Relaxed crystal structures

LaNiSb2 (P4/nmm), relaxed in r2SCAN+rVV10:
{"group": "P4/nmm", "origin": 2, "cell": {"a": 4.403, "c": 10.019}, "sites": [["La", "2c", 0.25, 0.25, 0.2423], ["Ni", "2a", 0.75, 0.25, 0], ["Sb", "2b", 0.75, 0.25, 0.5], ["Sb", "2c", 0.25, 0.25, 0.8752]]}

LaPdBi2 (P4/nmm), relaxed in r2SCAN+rVV10:
{"group": "P4/nmm", "origin": 2, "cell": {"a": 4.667, "c": 9.945}, "sites": [["La", "2c", 0.25, 0.25, 0.2356], ["Pd", "2a", 0.75, 0.25, 0], ["Bi", "2b", 0.75, 0.25, 0.5], ["Bi", "2c", 0.25, 0.25, 0.8461]]}

LiLaBi2 (P4/nmm), relaxed in r2SCANh:
{"group": "P4/nmm", "origin": 2, "cell": {"a": 4.487, "c": 11.381}, "sites": [["Li", "2a", 0.75, 0.25, 0], ["La", "2c", 0.25, 0.25, 0.26], ["Bi", "2b", 0.75, 0.25, 0.5], ["Bi", "2c", 0.25, 0.25, 0.841]]}
